Relaxed structures: Pnma SrHfO3(101) on Pnma CsPbBr3(010)

1 cell of SrHfO3(101) on 1 of CsPbBr3(010), with [010] along [001]; the film is strained by +3.3% and −2.5% in the plane and −0.3% along its normal. The learned potential PET-MAD placed the film on the substrate, for up to three pairs of terminations. DFT then relaxed up to 6 Å on each side of the interface, with the rest of the substrate held and the rest of the film rigid, and the same atoms of each slab alone.

The interface (24 Br, 8 Cs, 20 Hf, 60 O, 8 Pb and 20 Sr atoms), relaxed in r2SCAN+rVV10:
140
Lattice="7.9385 0 0 0 8.429 0 0 0 56" pbc="T T F"
Br 0.334 0.029 7.358
Br 3.622 4.257 7.363
Cs 7.91 3.66 7.645
Cs 4.011 7.874 7.646
Br 5.485 1.664 9.965
Br 6.424 5.88 9.967
Pb 3.96 4.213 10.286
Pb 0.011 8.424 10.282
Br 1.503 2.573 10.755
Br 2.468 6.785 10.755
Cs 3.791 0.582 13.317
Br 4.482 4.184 13.317
Cs 0.179 4.796 13.317
Br 7.426 8.398 13.317
Br 1.507 2.561 15.848
Br 2.463 6.776 15.848
Pb 0 0 16.256
Pb 3.969 4.215 16.256
Br 5.476 1.653 16.665
Br 6.432 5.868 16.665
Br 0.513 0.031 19.195
Cs 7.76 3.633 19.195
Br 3.457 4.245 19.195
Cs 4.148 7.847 19.195
Br 5.476 1.653 21.727
Br 6.432 5.868 21.727
Pb 0 0 22.135
Pb 3.969 4.215 22.135
Br 1.507 2.561 22.543
Br 2.463 6.776 22.543
Cs 3.942 0.486 25.015
Cs 0.041 4.721 25.002
Br 7.724 0.035 25.108
Br 4.181 4.244 25.112
Br 1.823 2.412 27.545
Br 2.152 6.61 27.546
Br 6.194 2.46 27.601
Br 5.76 6.636 27.601
Pb 3.986 4.206 28.202
Pb 7.936 8.419 28.288
O 3.985 2.55 29.991
O 0.013 6.696 29.994
O 1.983 0.229 30.423
O 5.987 0.233 30.434
Hf 2.02 2.273 30.404
Hf 5.95 2.276 30.411
Hf 1.988 6.492 30.41
Hf 5.976 6.491 30.419
O 1.994 4.445 30.558
O 5.972 4.448 30.578
O 0.017 2.327 30.735
O 3.981 6.53 30.748
Sr 0.017 0.2 32.256
Sr 3.982 4.346 32.324
Sr 0.016 4.39 32.3
Sr 3.985 0.108 32.359
O 2.41 2.216 32.366
O 5.553 2.217 32.373
O 1.593 6.633 32.367
O 6.376 6.642 32.374
O 3.984 6.355 33.946
O 0.015 2.023 34.042
O 1.76 4.412 34.24
O 6.209 4.413 34.242
Hf 2.015 2.306 34.407
Hf 5.953 2.306 34.407
Hf 1.999 6.497 34.401
Hf 5.969 6.498 34.403
O 2.223 0.194 34.564
O 5.745 0.195 34.569
O 3.983 2.595 34.766
O 0.016 6.736 34.833
Sr 0.015 0.316 36.333
Sr 0.015 4.478 36.308
O 1.664 2.526 36.43
O 6.304 2.527 36.429
O 2.334 6.273 36.429
O 5.633 6.277 36.43
Sr 3.984 0.057 36.525
Sr 3.985 4.324 36.552
O 3.985 2.063 38.06
O 1.725 0.18 38.247
O 6.244 0.181 38.249
O 0.015 6.117 38.196
Hf 2 2.286 38.464
Hf 5.969 2.287 38.464
Hf 2 6.501 38.464
Hf 5.969 6.501 38.465
O 2.275 4.394 38.682
O 5.694 4.395 38.68
O 3.984 6.886 38.733
O 0.015 2.513 38.868
Sr 0.015 0.251 40.378
Sr 0.015 4.517 40.403
O 2.334 2.046 40.499
O 5.633 2.05 40.499
O 1.664 6.728 40.499
O 6.304 6.728 40.499
Sr 3.985 0.096 40.621
Sr 3.984 4.259 40.595
O 3.985 6.265 42.13
O 0.015 1.89 42.265
O 1.725 4.381 42.316
O 6.244 4.382 42.319
Hf 2 2.274 42.534
Hf 5.969 2.274 42.535
Hf 2 6.487 42.533
Hf 5.969 6.489 42.534
O 5.694 0.168 42.749
O 2.275 0.166 42.751
O 3.984 2.658 42.803
O 0.015 6.715 42.937
Sr 0.015 4.449 44.439
Sr 0.015 0.278 44.458
Sr 3.983 0.036 44.63
O 1.657 2.481 44.566
O 6.314 2.48 44.566
O 2.346 6.268 44.553
O 5.625 6.269 44.554
Sr 3.984 4.304 44.672
O 3.985 2.002 46.246
O 0.015 6.094 46.317
O 1.669 0.168 46.438
O 6.303 0.168 46.438
Hf 1.969 2.254 46.639
Hf 5.998 2.255 46.639
Hf 2.02 6.48 46.634
Hf 5.947 6.48 46.634
O 2.321 4.378 46.795
O 5.649 4.377 46.795
O 3.984 6.97 46.806
O 0.015 2.601 47.047
Sr 0.014 0.096 48.437
Sr 0.015 4.686 48.421
Sr 3.983 0.259 48.53
O 2.367 2.081 48.636
O 5.6 2.079 48.636
Sr 3.986 3.998 48.575
O 1.664 6.614 48.623
O 6.302 6.612 48.623

The strained slab of Pnma SrHfO3(101) alone (20 Hf, 60 O and 20 Sr atoms), relaxed in r2SCAN+rVV10:
100
Lattice="7.9385 0 0 0 8.429 0 0 0 32" pbc="T T F"
O 3.985 2.343 6.59
O 0.015 6.5 6.618
Hf 2.082 2.289 7.216
Hf 5.888 2.289 7.216
Hf 1.929 6.509 7.228
Hf 6.041 6.509 7.228
O 2.01 0.196 7.298
O 5.959 0.196 7.299
O 0.015 2.306 7.333
O 2.005 4.409 7.403
O 5.965 4.409 7.402
O 3.985 6.508 7.367
Sr 0.015 0.256 8.972
Sr 0.015 4.345 9.049
Sr 3.985 0.09 9.059
O 2.442 2.23 9.142
O 5.528 2.231 9.142
Sr 3.985 4.417 9.062
O 1.551 6.609 9.146
O 6.419 6.608 9.146
O 3.985 6.403 10.688
O 0.015 2.073 10.766
O 1.795 4.414 11.023
O 6.174 4.414 11.025
Hf 2.02 2.309 11.185
Hf 5.949 2.309 11.184
Hf 1.995 6.502 11.181
Hf 5.974 6.503 11.181
O 2.183 0.196 11.344
O 5.786 0.196 11.343
O 3.985 2.546 11.572
O 0.016 6.706 11.628
Sr 0.016 0.314 13.102
Sr 0.016 4.476 13.077
O 1.664 2.525 13.198
O 6.305 2.525 13.198
O 2.335 6.272 13.198
O 5.634 6.276 13.198
Sr 3.984 0.056 13.293
Sr 3.985 4.322 13.32
O 3.985 2.062 14.829
O 1.726 0.178 15.015
O 6.245 0.179 15.018
O 0.016 6.115 14.964
Hf 2 2.284 15.232
Hf 5.97 2.286 15.233
Hf 2.001 6.5 15.233
Hf 5.97 6.5 15.233
O 2.276 4.392 15.45
O 5.694 4.394 15.448
O 3.985 6.884 15.502
O 0.015 2.512 15.636
Sr 0.016 0.249 17.146
Sr 0.016 4.516 17.171
O 2.335 2.044 17.267
O 5.634 2.048 17.268
O 1.664 6.727 17.267
O 6.305 6.727 17.267
Sr 3.985 0.095 17.39
Sr 3.984 4.258 17.363
O 3.985 6.263 18.898
O 0.016 1.888 19.034
O 1.726 4.38 19.085
O 6.245 4.381 19.087
Hf 2.001 2.272 19.302
Hf 5.97 2.272 19.303
Hf 2 6.486 19.302
Hf 5.97 6.487 19.302
O 2.276 0.165 19.52
O 5.694 0.166 19.517
O 3.985 2.657 19.571
O 0.015 6.713 19.706
Sr 0.016 0.276 21.227
Sr 0.016 4.447 21.207
O 1.658 2.48 21.334
O 6.314 2.479 21.334
O 2.346 6.266 21.322
O 5.625 6.268 21.323
Sr 3.984 0.035 21.399
Sr 3.985 4.303 21.44
O 3.985 2 23.015
O 0.016 6.092 23.085
O 1.669 0.167 23.207
O 6.304 0.166 23.207
Hf 1.97 2.253 23.407
Hf 5.999 2.253 23.407
Hf 2.021 6.479 23.402
Hf 5.947 6.479 23.402
O 2.322 4.376 23.564
O 5.65 4.375 23.564
O 3.984 6.968 23.575
O 0.015 2.6 23.815
Sr 0.015 0.094 25.206
Sr 0.016 4.684 25.189
Sr 3.983 0.257 25.298
Sr 3.986 3.997 25.343
O 2.368 2.079 25.404
O 5.601 2.077 25.404
O 1.664 6.612 25.391
O 6.302 6.61 25.392

The interface (24 Br, 8 Cs, 20 Hf, 60 O, 8 Pb and 20 Sr atoms), relaxed in r2SCAN+rVV10:
140
Lattice="7.9385 0 0 0 8.429 0 0 0 56" pbc="T T F"
Br 0.334 0.029 6.915
Br 3.622 4.257 6.92
Cs 7.91 3.66 7.202
Cs 4.011 7.874 7.202
Br 5.485 1.664 9.521
Br 6.424 5.88 9.524
Pb 3.96 4.213 9.842
Pb 0.011 8.424 9.838
Br 1.503 2.573 10.312
Br 2.468 6.785 10.311
Cs 3.791 0.582 12.874
Br 4.482 4.184 12.874
Cs 0.179 4.796 12.874
Br 7.426 8.398 12.874
Br 1.507 2.561 15.405
Br 2.463 6.776 15.405
Pb 0 0 15.813
Pb 3.969 4.215 15.813
Br 5.476 1.653 16.221
Br 6.432 5.868 16.221
Br 0.513 0.031 18.752
Cs 7.76 3.633 18.752
Br 3.457 4.245 18.752
Cs 4.148 7.847 18.752
Br 5.476 1.653 21.283
Br 6.432 5.868 21.283
Pb 0 0 21.691
Pb 3.969 4.215 21.691
Br 1.507 2.561 22.1
Br 2.463 6.776 22.1
Cs 3.811 0.591 24.524
Cs 0.087 4.705 24.53
Br 4.302 4.341 24.647
Br 7.57 8.336 24.656
Br 1.709 2.559 27.196
Br 5.649 1.931 27.397
Br 2.716 7.099 27.575
Pb 7.898 0.109 27.828
Pb 4.008 4.354 27.787
Br 6.806 5.741 27.827
O 3.667 4.147 30.141
O 7.677 0.248 30.175
Sr 2.049 2.202 30.279
Sr 1.842 6.03 30.303
O 4.327 0.377 30.365
O 0.428 3.997 30.373
Sr 5.955 2.252 30.459
Sr 5.802 6.729 30.503
O 5.931 4.595 31.841
O 1.952 0.555 32.091
O 0.231 6.431 32.113
O 3.658 6.441 32.068
Hf 3.932 0.148 32.284
Hf 7.932 0.099 32.306
Hf 3.977 4.34 32.31
Hf 7.9 4.277 32.278
O 7.593 2.191 32.526
O 4.224 2.269 32.514
O 5.942 8.193 32.607
O 1.987 4.131 32.7
Sr 1.973 6.362 34.233
Sr 1.97 2.102 34.268
O 4.317 4.568 34.326
O 0.332 8.314 34.335
O 7.575 4.525 34.358
O 3.603 8.326 34.363
Sr 5.939 2.341 34.462
Sr 5.962 6.521 34.479
O 5.946 0.342 35.974
O 1.977 4.717 36.109
O 0.267 2.224 36.162
O 3.687 2.225 36.16
Hf 3.961 0.119 36.377
Hf 7.931 0.118 36.378
Hf 3.961 4.333 36.378
Hf 7.931 4.333 36.378
O 5.945 3.948 36.647
O 4.236 6.44 36.595
O 7.655 6.439 36.593
O 1.976 8.321 36.781
Sr 1.976 2.154 38.291
Sr 1.976 6.317 38.316
O 4.296 0.359 38.412
O 7.595 0.355 38.413
O 0.327 4.106 38.412
O 3.625 4.106 38.412
Sr 5.946 2.309 38.535
Sr 5.945 6.575 38.508
O 5.946 4.569 40.043
O 1.977 0.515 40.178
O 0.267 6.452 40.232
O 3.687 6.453 40.23
Hf 3.961 0.131 40.447
Hf 7.931 0.131 40.448
Hf 3.961 4.347 40.447
Hf 7.931 4.345 40.447
O 4.236 2.239 40.664
O 7.655 2.237 40.662
O 5.945 8.176 40.716
O 1.976 4.119 40.851
Sr 1.976 2.115 42.386
Sr 1.976 6.382 42.361
O 4.296 4.587 42.482
O 7.595 4.582 42.482
O 0.327 8.333 42.482
O 3.625 8.333 42.482
Sr 5.945 2.373 42.578
Sr 5.946 6.536 42.604
O 5.946 0.368 44.113
O 1.977 4.743 44.248
O 0.267 2.25 44.301
O 3.687 2.251 44.299
Hf 3.958 0.125 44.504
Hf 7.932 0.124 44.504
Hf 0.008 4.36 44.501
Hf 3.944 4.361 44.501
O 4.23 6.469 44.658
O 7.663 6.468 44.658
O 5.945 4.046 44.887
O 1.976 8.394 45.002
O 4.389 0.256 46.536
O 7.506 0.257 46.536
O 0.394 4.254 46.545
O 3.562 4.255 46.546
Sr 1.975 2.133 46.631
Sr 1.977 6.438 46.619
Sr 5.945 6.409 46.649
Sr 5.946 2.31 46.745
O 1.978 0.121 48.34
O 0.001 6.457 48.27
O 3.956 6.456 48.27
O 0.009 2.243 48.409
O 3.948 2.243 48.409
O 5.947 4.356 48.394
Hf 4.027 0.131 48.459
Hf 7.867 0.129 48.459
Hf 0.07 4.338 48.48
Hf 3.885 4.338 48.479
O 5.947 0.104 49.045
O 1.978 4.404 49.083

The strained slab of Pnma SrHfO3(101) alone (20 Hf, 60 O and 20 Sr atoms), relaxed in r2SCAN+rVV10:
100
Lattice="7.9385 0 0 0 8.429 0 0 0 32" pbc="T T F"
O 4.297 0.24 6.61
O 7.592 0.24 6.609
O 0.356 4.164 6.591
O 3.597 4.165 6.591
Sr 1.976 2.335 6.721
Sr 1.975 6.084 6.66
Sr 5.944 2.175 6.804
Sr 5.944 6.747 6.818
O 5.945 4.66 8.191
O 1.976 0.594 8.417
O 0.315 6.44 8.451
O 3.636 6.441 8.451
Hf 0.009 0.122 8.602
Hf 3.942 0.122 8.602
Hf 3.987 4.328 8.594
Hf 7.903 4.328 8.594
O 4.296 2.233 8.783
O 7.593 2.233 8.782
O 5.945 8.159 8.92
O 1.976 4.042 8.966
Sr 1.975 2.102 10.607
Sr 1.976 6.376 10.567
O 4.301 4.539 10.662
O 7.589 4.537 10.662
O 0.339 8.341 10.672
O 3.612 8.342 10.673
Sr 5.945 2.346 10.779
Sr 5.945 6.512 10.8
O 5.945 0.348 12.296
O 1.976 4.723 12.431
O 0.266 2.231 12.484
O 3.685 2.232 12.482
Hf 3.96 0.126 12.699
Hf 7.929 0.124 12.7
Hf 3.96 4.339 12.7
Hf 7.929 4.339 12.7
O 4.235 6.447 12.917
O 7.654 6.445 12.915
O 5.944 3.955 12.969
O 1.975 8.327 13.103
Sr 1.975 2.161 14.613
Sr 1.975 6.323 14.638
O 4.295 0.366 14.734
O 7.593 0.361 14.734
O 0.326 4.112 14.734
O 3.624 4.112 14.734
Sr 5.944 6.581 14.83
Sr 5.945 2.315 14.856
O 5.945 4.575 16.365
O 1.976 0.522 16.5
O 0.266 6.458 16.554
O 3.685 6.459 16.552
Hf 3.96 0.137 16.769
Hf 7.929 0.137 16.77
Hf 3.96 4.353 16.769
Hf 7.929 4.352 16.769
O 4.235 2.245 16.986
O 7.654 2.244 16.984
O 5.944 8.182 17.038
O 1.975 4.125 17.172
Sr 1.975 2.121 18.708
Sr 1.975 6.388 18.683
O 4.295 4.593 18.804
O 7.593 4.589 18.804
O 0.326 8.339 18.803
O 3.624 8.34 18.804
Sr 5.944 2.38 18.899
Sr 5.945 6.543 18.926
O 5.945 0.374 20.434
O 0.266 2.256 20.623
O 3.685 2.257 20.621
O 1.976 4.749 20.57
Hf 3.957 0.131 20.826
Hf 7.931 0.13 20.826
Hf 0.007 4.366 20.823
Hf 3.943 4.367 20.823
O 4.229 6.475 20.98
O 7.662 6.474 20.98
O 5.944 4.053 21.209
O 1.975 8.4 21.324
O 4.388 0.262 22.857
O 7.504 0.263 22.858
O 0.392 4.261 22.867
O 3.561 4.262 22.868
Sr 1.976 6.444 22.941
Sr 1.974 2.14 22.953
Sr 5.944 6.415 22.971
Sr 5.945 2.316 23.067
O 0 6.463 24.591
O 3.955 6.462 24.592
O 1.977 0.127 24.662
O 0.008 2.249 24.731
O 3.947 2.25 24.731
O 5.946 4.362 24.716
Hf 4.026 0.137 24.781
Hf 7.865 0.136 24.78
Hf 0.069 4.344 24.801
Hf 3.884 4.344 24.801
O 5.946 0.11 25.366
O 1.976 4.41 25.404

The interface (24 Br, 8 Cs, 20 Hf, 60 O, 8 Pb and 20 Sr atoms), relaxed in r2SCAN+rVV10:
140
Lattice="7.9385 0 0 0 8.429 0 0 0 56" pbc="T T F"
Br 1.505 2.503 7.077
Br 2.477 6.724 7.077
Pb 3.928 4.142 7.299
Pb 0.044 8.354 7.299
Br 5.606 1.722 7.858
Br 6.309 5.936 7.865
Br 0.515 0.004 10.125
Br 3.457 4.221 10.129
Cs 7.768 3.653 10.176
Cs 4.153 7.87 10.175
Br 5.476 1.653 12.722
Br 6.432 5.868 12.722
Pb 0 0 13.13
Pb 3.969 4.215 13.13
Br 1.507 2.561 13.538
Br 2.463 6.776 13.538
Cs 3.791 0.582 16.069
Br 4.482 4.184 16.069
Cs 0.179 4.796 16.069
Br 7.426 8.398 16.069
Br 1.507 2.561 18.6
Br 2.463 6.776 18.6
Pb 0 0 19.008
Pb 3.969 4.215 19.008
Br 5.476 1.653 19.417
Br 6.432 5.868 19.417
Br 0.513 0.031 21.948
Cs 7.76 3.633 21.948
Br 3.457 4.245 21.948
Cs 4.148 7.847 21.948
Br 6.367 5.93 24.38
Br 5.519 1.68 24.486
Pb 3.974 4.213 24.892
Pb 0.027 8.422 24.925
Br 1.482 2.587 25.164
Br 2.469 6.76 25.152
Cs 7.833 4.811 27.498
Cs 3.63 0.739 27.587
Br 4.272 4.209 27.919
Br 7.872 8.319 27.951
O 7.158 3.572 30.108
O 3.178 7.728 30.091
O 5.132 1.429 30.695
Hf 5.199 3.548 30.664
Hf 1.23 7.763 30.681
O 1.212 1.441 30.82
Hf 1.132 3.528 30.785
O 1.175 5.646 30.813
Hf 5.098 7.747 30.769
O 5.163 5.657 30.934
O 3.16 3.548 31.021
O 7.128 7.747 31.058
Sr 7.126 1.384 32.518
Sr 3.176 1.524 32.592
O 5.581 3.418 32.625
Sr 3.167 5.641 32.573
Sr 7.142 5.685 32.575
O 1.629 7.796 32.631
O 0.695 3.479 32.672
O 4.674 7.864 32.665
O 3.162 3.656 34.206
O 7.133 7.987 34.296
O 0.987 5.644 34.539
O 5.343 5.646 34.513
Hf 1.18 3.555 34.701
Hf 5.156 3.552 34.668
Hf 1.205 7.743 34.676
Hf 5.13 7.748 34.702
O 1.36 1.436 34.827
O 4.973 1.434 34.849
O 7.133 3.359 35.133
O 3.166 7.533 35.098
Sr 7.138 1.311 36.609
Sr 7.138 5.578 36.584
O 1.519 3.783 36.705
O 4.817 3.779 36.705
O 0.848 7.529 36.705
O 5.488 7.529 36.704
Sr 3.168 1.569 36.8
Sr 3.169 5.732 36.827
O 3.169 7.993 38.336
O 0.909 1.447 38.522
O 5.428 1.446 38.524
O 7.138 3.939 38.471
Hf 1.184 3.554 38.74
Hf 5.153 3.554 38.74
Hf 1.184 7.77 38.739
Hf 5.153 7.769 38.739
O 3.168 3.17 39.009
O 1.459 5.662 38.957
O 4.878 5.661 38.955
O 7.137 7.543 39.143
Sr 7.138 1.376 40.653
Sr 7.138 5.538 40.678
O 0.848 3.328 40.774
O 5.488 3.328 40.774
O 1.519 8.01 40.774
O 4.817 8.006 40.774
Sr 3.169 1.531 40.896
Sr 3.168 5.797 40.87
O 3.169 3.791 42.405
O 7.138 8.166 42.54
O 0.909 5.674 42.592
O 5.428 5.674 42.594
Hf 1.184 3.568 42.809
Hf 5.153 3.567 42.809
Hf 1.184 7.782 42.809
Hf 5.153 7.782 42.81
O 1.459 1.46 43.026
O 4.878 1.459 43.024
O 3.168 7.397 43.078
O 7.137 3.341 43.212
Sr 7.138 1.349 44.733
Sr 7.138 5.607 44.714
O 1.53 3.788 44.829
O 4.809 3.786 44.829
O 0.842 7.575 44.841
O 5.498 7.576 44.841
Sr 3.168 1.59 44.905
Sr 3.168 5.752 44.947
O 3.169 8.054 46.522
O 7.138 3.962 46.592
O 0.853 1.459 46.713
O 5.488 1.459 46.714
Hf 1.205 3.576 46.909
Hf 5.131 3.576 46.909
Hf 1.153 7.802 46.914
Hf 5.183 7.801 46.914
O 3.168 3.086 47.081
O 1.505 5.678 47.071
O 4.834 5.679 47.07
O 7.137 7.455 47.322
Sr 7.136 1.531 48.712
Sr 7.138 5.37 48.696
Sr 3.167 1.368 48.805
Sr 3.17 6.057 48.85
O 0.848 3.442 48.898
O 5.486 3.444 48.898
O 1.552 7.975 48.911
O 4.784 7.977 48.911
